Relaxed structures from a DFT study of cyclo[CH2CH2CH2CH2CH2CH2CH2CH2] adsorbed on Al-terminated θ-CuAl2(001)

They can include metastable forms and reference structures, such as a clean host or a free molecule. Learned potentials proposed many of the starting structures, and made any amorphous part.

A slab (Al64C8Cu24H16), relaxed in rev-vdW-DF2 with the first 48 atoms held:
112
Lattice="12.0884 0 0 0 12.0884 0 0 0 25" pbc="T T F"
Al 3.979 0.957 6
Al 10.023 0.957 6
Al 0.957 2.065 6
Al 7.001 2.065 6
Al 5.088 3.979 6
Al 11.132 3.979 6
Al 2.065 5.088 6
Al 8.11 5.088 6
Al 3.979 7.001 6
Al 10.023 7.001 6
Al 0.957 8.11 6
Al 7.001 8.11 6
Al 5.088 10.023 6
Al 11.132 10.023 6
Al 2.065 11.132 6
Al 8.11 11.132 6
Cu 0 0 7.218
Cu 6.044 0 7.218
Cu 3.022 3.022 7.218
Cu 9.066 3.022 7.218
Cu 0 6.044 7.218
Cu 6.044 6.044 7.218
Cu 3.022 9.066 7.218
Cu 9.066 9.066 7.218
Al 2.065 0.957 8.435
Al 8.11 0.957 8.435
Al 5.088 2.065 8.435
Al 11.132 2.065 8.435
Al 0.957 3.979 8.435
Al 7.001 3.979 8.435
Al 3.979 5.088 8.435
Al 10.023 5.088 8.435
Al 2.065 7.001 8.435
Al 8.11 7.001 8.435
Al 5.088 8.11 8.435
Al 11.132 8.11 8.435
Al 0.957 10.023 8.435
Al 7.001 10.023 8.435
Al 3.979 11.132 8.435
Al 10.023 11.132 8.435
Cu 0 0 9.653
Cu 6.044 0 9.653
Cu 3.022 3.022 9.653
Cu 9.066 3.022 9.653
Cu 0 6.044 9.653
Cu 6.044 6.044 9.653
Cu 3.022 9.066 9.653
Cu 9.066 9.066 9.653
Al 3.97 0.947 10.818
Al 10.011 0.946 10.816
Al 0.947 2.076 10.818
Al 6.989 2.071 10.808
Al 5.099 3.962 10.809
Al 11.146 3.968 10.813
Al 2.076 5.101 10.813
Al 8.129 5.103 10.809
Al 3.966 6.991 10.81
Al 10.017 6.993 10.814
Al 0.945 8.121 10.817
Al 6.989 8.122 10.814
Al 5.098 10.011 10.815
Al 11.142 10.013 10.819
Al 2.077 11.145 10.817
Al 8.12 11.144 10.82
Cu 0.001 0.001 12.127
Cu 3.023 3.025 12.127
Cu 9.07 3.025 12.12
Cu 0.006 6.046 12.122
Cu 6.05 6.04 12.127
Cu 3.02 9.071 12.123
Cu 9.066 9.072 12.127
Cu 6.046 12.083 12.123
Al 2.099 0.927 13.103
Al 8.126 0.945 13.111
Al 5.111 2.08 13.109
Al 11.161 2.097 13.105
Al 6.964 3.926 13.064
Al 0.93 3.953 13.104
Al 3.941 5.13 13.081
Al 10.01 5.113 13.102
Al 2.091 6.983 13.107
Al 8.158 6.966 13.083
Al 5.108 8.131 13.1
Al 11.154 8.131 13.111
Al 0.921 9.989 13.1
Al 6.964 9.986 13.102
Al 3.954 11.159 13.106
Al 9.984 11.176 13.1
H 7.382 4.562 15.573
H 5.21 4.869 15.591
H 7.226 6.735 15.704
H 8.498 3.318 16.109
H 4.823 7.28 16.1
H 6.271 2.559 16.476
C 7.78 4.069 16.486
H 3.821 5.193 16.617
C 4.924 5.196 16.611
H 9.394 5.457 16.659
C 6.862 6.989 16.721
C 5.368 6.649 16.828
H 6.948 8.086 16.789
C 6.64 3.326 17.183
C 8.56 5.106 17.295
C 5.433 4.165 17.64
C 7.781 6.343 17.777
H 5.014 6.972 17.825
H 4.618 3.461 17.874
H 7.043 2.77 18.048
H 8.523 7.086 18.111
H 9.029 4.612 18.164
H 5.657 4.678 18.588
H 7.19 6.099 18.674

A slab (Al64C8Cu24H16), relaxed in rev-vdW-DF2 with the first 48 atoms held:
112
Lattice="12.0884 0 0 0 12.0884 0 0 0 25" pbc="T T F"
Al 3.979 0.957 6
Al 10.023 0.957 6
Al 0.957 2.065 6
Al 7.001 2.065 6
Al 5.088 3.979 6
Al 11.132 3.979 6
Al 2.065 5.088 6
Al 8.11 5.088 6
Al 3.979 7.001 6
Al 10.023 7.001 6
Al 0.957 8.11 6
Al 7.001 8.11 6
Al 5.088 10.023 6
Al 11.132 10.023 6
Al 2.065 11.132 6
Al 8.11 11.132 6
Cu 0 0 7.218
Cu 6.044 0 7.218
Cu 3.022 3.022 7.218
Cu 9.066 3.022 7.218
Cu 0 6.044 7.218
Cu 6.044 6.044 7.218
Cu 3.022 9.066 7.218
Cu 9.066 9.066 7.218
Al 2.065 0.957 8.435
Al 8.11 0.957 8.435
Al 5.088 2.065 8.435
Al 11.132 2.065 8.435
Al 0.957 3.979 8.435
Al 7.001 3.979 8.435
Al 3.979 5.088 8.435
Al 10.023 5.088 8.435
Al 2.065 7.001 8.435
Al 8.11 7.001 8.435
Al 5.088 8.11 8.435
Al 11.132 8.11 8.435
Al 0.957 10.023 8.435
Al 7.001 10.023 8.435
Al 3.979 11.132 8.435
Al 10.023 11.132 8.435
Cu 0 0 9.653
Cu 6.044 0 9.653
Cu 3.022 3.022 9.653
Cu 9.066 3.022 9.653
Cu 0 6.044 9.653
Cu 6.044 6.044 9.653
Cu 3.022 9.066 9.653
Cu 9.066 9.066 9.653
Al 3.969 0.947 10.815
Al 10.007 0.945 10.81
Al 0.946 2.079 10.809
Al 6.991 2.075 10.818
Al 5.101 3.967 10.818
Al 11.144 3.969 10.814
Al 2.077 5.1 10.816
Al 8.12 5.098 10.819
Al 3.969 6.991 10.819
Al 10.012 6.987 10.815
Al 0.949 8.116 10.813
Al 6.991 8.121 10.817
Al 5.101 10.013 10.819
Al 11.147 10.004 10.809
Al 2.08 11.145 10.813
Al 8.117 11.143 10.811
Cu 6.042 -0.001 12.123
Cu 3.027 3.026 12.123
Cu 9.068 3.021 12.127
Cu 0.002 6.039 12.122
Cu 6.045 6.044 12.127
Cu 3.029 9.068 12.127
Cu 9.07 9.063 12.123
Cu -0.001 12.084 12.127
Al 2.094 0.934 13.093
Al 8.127 0.934 13.112
Al 5.114 2.089 13.107
Al 11.173 2.103 13.082
Al 6.97 3.945 13.104
Al 0.937 3.954 13.107
Al 3.943 5.126 13.1
Al 9.998 5.114 13.105
Al 2.086 6.981 13.112
Al 8.142 6.971 13.105
Al 5.13 8.147 13.101
Al 11.158 8.124 13.103
Al 0.922 9.976 13.081
Al 6.987 10.004 13.112
Al 3.947 11.168 13.103
Al 9.975 11.169 13.07
H 11.033 0.865 15.642
H 10.781 10.779 15.605
H 0.872 10.988 15.667
H 1.362 1.311 16.072
H 9.589 9.621 16.169
C 10.333 10.355 16.528
H 11.771 8.778 16.627
H 8.783 11.821 16.597
C 11.388 1.147 16.654
H 11.355 2.25 16.673
C 1.148 11.348 16.68
H 2.249 11.291 16.711
C 0.771 0.741 16.815
C 11.419 9.592 17.289
C 9.585 11.463 17.269
C 10.409 0.598 17.712
C 0.561 10.397 17.742
H 1.119 1.095 17.804
H 9.694 1.391 17.985
H 1.334 9.67 18.04
H 9.074 11.033 18.149
H 10.967 9.095 18.166
H 10.963 0.375 18.637
H 0.332 10.968 18.656

A slab (Al64C8Cu24H16), relaxed in rev-vdW-DF2 with the first 48 atoms held:
112
Lattice="12.0884 0 0 0 12.0884 0 0 0 25" pbc="T T F"
Al 3.979 0.957 6
Al 10.023 0.957 6
Al 0.957 2.065 6
Al 7.001 2.065 6
Al 5.088 3.979 6
Al 11.132 3.979 6
Al 2.065 5.088 6
Al 8.11 5.088 6
Al 3.979 7.001 6
Al 10.023 7.001 6
Al 0.957 8.11 6
Al 7.001 8.11 6
Al 5.088 10.023 6
Al 11.132 10.023 6
Al 2.065 11.132 6
Al 8.11 11.132 6
Cu 0 0 7.218
Cu 6.044 0 7.218
Cu 3.022 3.022 7.218
Cu 9.066 3.022 7.218
Cu 0 6.044 7.218
Cu 6.044 6.044 7.218
Cu 3.022 9.066 7.218
Cu 9.066 9.066 7.218
Al 2.065 0.957 8.435
Al 8.11 0.957 8.435
Al 5.088 2.065 8.435
Al 11.132 2.065 8.435
Al 0.957 3.979 8.435
Al 7.001 3.979 8.435
Al 3.979 5.088 8.435
Al 10.023 5.088 8.435
Al 2.065 7.001 8.435
Al 8.11 7.001 8.435
Al 5.088 8.11 8.435
Al 11.132 8.11 8.435
Al 0.957 10.023 8.435
Al 7.001 10.023 8.435
Al 3.979 11.132 8.435
Al 10.023 11.132 8.435
Cu 0 0 9.653
Cu 6.044 0 9.653
Cu 3.022 3.022 9.653
Cu 9.066 3.022 9.653
Cu 0 6.044 9.653
Cu 6.044 6.044 9.653
Cu 3.022 9.066 9.653
Cu 9.066 9.066 9.653
Al 3.968 0.948 10.818
Al 10.012 0.942 10.816
Al 0.946 2.073 10.814
Al 6.988 2.077 10.817
Al 5.097 3.97 10.82
Al 11.143 3.961 10.807
Al 2.079 5.103 10.814
Al 8.117 5.097 10.813
Al 3.968 6.992 10.813
Al 10.007 6.985 10.812
Al 0.948 8.126 10.805
Al 6.992 8.118 10.819
Al 5.103 10.011 10.817
Al 11.145 10.016 10.812
Al 2.077 11.146 10.816
Al 8.122 11.14 10.819
Cu 0.001 -0.001 12.123
Cu 6.046 -0.001 12.127
Cu 3.022 3.027 12.129
Cu 9.063 3.015 12.122
Cu 6.041 6.043 12.123
Cu 12.087 6.042 12.123
Cu 3.029 9.074 12.12
Cu 9.071 9.059 12.129
Al 2.088 0.935 13.109
Al 8.145 0.919 13.101
Al 5.122 2.1 13.102
Al 11.147 2.079 13.111
Al 0.909 3.931 13.077
Al 6.979 3.957 13.11
Al 3.941 5.132 13.1
Al 9.985 5.11 13.085
Al 2.09 6.991 13.095
Al 8.133 6.965 13.105
Al 5.113 8.133 13.108
Al 11.187 8.157 13.069
Al 0.946 10.007 13.111
Al 6.972 9.987 13.103
Al 3.946 11.169 13.1
Al 10.003 11.151 13.109
H 0.626 5.62 15.538
H 11.172 6.984 15.526
H 10.48 4.645 15.834
H 1.876 4.577 16.189
H 9.983 8.107 16.168
C 1.062 5.262 16.488
H 2.294 7.041 16.524
C 10.76 7.383 16.474
H 0.296 8.811 16.506
C 10.622 4.818 16.923
H 0.119 3.396 17.044
H 9.018 6.22 17.013
C 10.096 6.224 17.246
C 1.709 6.435 17.242
C 11.846 8.167 17.228
C 12.078 4.47 17.263
H 9.966 4.085 17.423
H 11.342 8.857 17.928
H 2.446 6.019 17.953
C 0.771 7.35 18.033
H 10.164 6.411 18.333
H 0.157 4.572 18.351
H 1.395 8.059 18.605
H 0.238 6.755 18.795

A slab (Al64C8Cu24H16), relaxed in rev-vdW-DF2 with the first 48 atoms held:
112
Lattice="12.0884 0 0 0 12.0884 0 0 0 25" pbc="T T F"
Al 3.979 0.957 6
Al 10.023 0.957 6
Al 0.957 2.065 6
Al 7.001 2.065 6
Al 5.088 3.979 6
Al 11.132 3.979 6
Al 2.065 5.088 6
Al 8.11 5.088 6
Al 3.979 7.001 6
Al 10.023 7.001 6
Al 0.957 8.11 6
Al 7.001 8.11 6
Al 5.088 10.023 6
Al 11.132 10.023 6
Al 2.065 11.132 6
Al 8.11 11.132 6
Cu 0 0 7.218
Cu 6.044 0 7.218
Cu 3.022 3.022 7.218
Cu 9.066 3.022 7.218
Cu 0 6.044 7.218
Cu 6.044 6.044 7.218
Cu 3.022 9.066 7.218
Cu 9.066 9.066 7.218
Al 2.065 0.957 8.435
Al 8.11 0.957 8.435
Al 5.088 2.065 8.435
Al 11.132 2.065 8.435
Al 0.957 3.979 8.435
Al 7.001 3.979 8.435
Al 3.979 5.088 8.435
Al 10.023 5.088 8.435
Al 2.065 7.001 8.435
Al 8.11 7.001 8.435
Al 5.088 8.11 8.435
Al 11.132 8.11 8.435
Al 0.957 10.023 8.435
Al 7.001 10.023 8.435
Al 3.979 11.132 8.435
Al 10.023 11.132 8.435
Cu 0 0 9.653
Cu 6.044 0 9.653
Cu 3.022 3.022 9.653
Cu 9.066 3.022 9.653
Cu 0 6.044 9.653
Cu 6.044 6.044 9.653
Cu 3.022 9.066 9.653
Cu 9.066 9.066 9.653
Al 3.967 0.948 10.818
Al 10.013 0.944 10.816
Al 0.945 2.071 10.809
Al 6.989 2.076 10.817
Al 5.099 3.969 10.818
Al 11.142 3.96 10.806
Al 2.082 5.105 10.812
Al 8.119 5.098 10.815
Al 3.971 6.994 10.816
Al 10.008 6.987 10.812
Al 0.948 8.124 10.809
Al 6.991 8.119 10.819
Al 5.101 10.012 10.818
Al 11.145 10.013 10.813
Al 2.077 11.145 10.817
Al 8.121 11.142 10.818
Cu 6.044 0.001 12.127
Cu 3.022 3.029 12.127
Cu 9.064 3.018 12.123
Cu 0.002 6.04 12.123
Cu 6.046 6.044 12.124
Cu 3.028 9.074 12.123
Cu 9.068 9.064 12.127
Cu 0.002 12.083 12.122
Al 2.081 0.943 13.112
Al 8.142 0.924 13.103
Al 5.117 2.099 13.104
Al 11.148 2.074 13.11
Al 0.905 3.924 13.065
Al 6.976 3.953 13.108
Al 3.95 5.127 13.1
Al 9.988 5.114 13.086
Al 2.095 6.984 13.097
Al 8.138 6.971 13.108
Al 5.114 8.133 13.11
Al 11.175 8.148 13.079
Al 0.938 9.998 13.108
Al 6.97 9.989 13.102
Al 3.941 11.175 13.099
Al 10 11.156 13.105
H 0.961 4.944 15.526
H 11.727 6.519 15.536
H 10.68 4.319 15.811
H 2.029 3.693 16.143
H 10.74 7.801 16.211
C 1.336 4.49 16.464
H 2.839 6.042 16.535
C 11.395 6.957 16.493
H 1.141 8.105 16.532
C 10.854 4.444 16.901
H 0.105 2.786 16.972
H 9.495 6.081 17.039
C 0.149 3.86 17.221
C 2.16 5.529 17.242
C 0.508 7.549 17.25
C 10.562 5.909 17.258
H 10.094 3.812 17.393
H 2.813 4.984 17.947
C 1.379 6.571 18.044
H 0.126 8.303 17.96
H 0.333 3.904 18.309
H 10.669 6.06 18.347
H 2.107 7.163 18.623
H 0.757 6.06 18.798

A slab (Al64C8Cu24H16), relaxed in rev-vdW-DF2 with the first 48 atoms held:
112
Lattice="12.0884 0 0 0 12.0884 0 0 0 25" pbc="T T F"
Al 3.979 0.957 6
Al 10.023 0.957 6
Al 0.957 2.065 6
Al 7.001 2.065 6
Al 5.088 3.979 6
Al 11.132 3.979 6
Al 2.065 5.088 6
Al 8.11 5.088 6
Al 3.979 7.001 6
Al 10.023 7.001 6
Al 0.957 8.11 6
Al 7.001 8.11 6
Al 5.088 10.023 6
Al 11.132 10.023 6
Al 2.065 11.132 6
Al 8.11 11.132 6
Cu 0 0 7.218
Cu 6.044 0 7.218
Cu 3.022 3.022 7.218
Cu 9.066 3.022 7.218
Cu 0 6.044 7.218
Cu 6.044 6.044 7.218
Cu 3.022 9.066 7.218
Cu 9.066 9.066 7.218
Al 2.065 0.957 8.435
Al 8.11 0.957 8.435
Al 5.088 2.065 8.435
Al 11.132 2.065 8.435
Al 0.957 3.979 8.435
Al 7.001 3.979 8.435
Al 3.979 5.088 8.435
Al 10.023 5.088 8.435
Al 2.065 7.001 8.435
Al 8.11 7.001 8.435
Al 5.088 8.11 8.435
Al 11.132 8.11 8.435
Al 0.957 10.023 8.435
Al 7.001 10.023 8.435
Al 3.979 11.132 8.435
Al 10.023 11.132 8.435
Cu 0 0 9.653
Cu 6.044 0 9.653
Cu 3.022 3.022 9.653
Cu 9.066 3.022 9.653
Cu 0 6.044 9.653
Cu 6.044 6.044 9.653
Cu 3.022 9.066 9.653
Cu 9.066 9.066 9.653
Al 3.969 0.946 10.82
Al 10.013 0.945 10.815
Al 0.945 2.079 10.818
Al 6.991 2.078 10.82
Al 5.099 3.968 10.816
Al 11.14 3.969 10.818
Al 2.075 5.098 10.819
Al 8.122 5.093 10.808
Al 3.964 6.99 10.814
Al 10.011 6.984 10.809
Al 0.945 8.122 10.814
Al 6.981 8.125 10.809
Al 5.093 10.015 10.812
Al 11.144 10.013 10.811
Al 2.077 11.143 10.817
Al 8.122 11.144 10.814
Cu 0.002 0.004 12.123
Cu 6.045 0.007 12.127
Cu 3.022 3.022 12.127
Cu 9.065 3.017 12.123
Cu 6.041 6.049 12.12
Cu 12.087 6.047 12.127
Cu 3.015 9.067 12.122
Cu 9.059 9.062 12.127
Al 2.103 0.919 13.098
Al 8.148 0.92 13.102
Al 5.127 2.111 13.1
Al 11.156 2.093 13.106
Al 0.923 3.949 13.103
Al 6.985 3.969 13.112
Al 3.952 5.118 13.105
Al 10.002 5.1 13.112
Al 8.15 6.947 13.065
Al 2.093 6.973 13.104
Al 5.102 8.138 13.099
Al 11.166 8.15 13.085
Al 0.929 10.003 13.107
Al 6.954 9.99 13.084
Al 3.959 11.15 13.112
Al 10.002 11.153 13.101
H 7.658 7.636 15.569
H 9.845 7.806 15.645
H 7.952 9.801 15.686
H 6.451 6.473 16.085
H 10.373 10.194 16.145
H 8.615 5.578 16.521
C 7.205 7.18 16.475
H 5.679 8.669 16.59
C 10.123 8.125 16.67
H 11.223 8.05 16.707
C 8.303 10.04 16.71
H 8.286 11.141 16.768
C 9.768 9.606 16.863
C 8.276 6.374 17.21
C 6.472 8.274 17.253
C 9.52 7.141 17.694
C 7.314 9.466 17.744
H 10.115 9.915 17.867
H 10.281 6.39 17.962
H 6.61 10.258 18.047
H 7.815 5.854 18.069
H 5.949 7.82 18.114
H 9.3 7.681 18.629
H 7.862 9.197 18.662
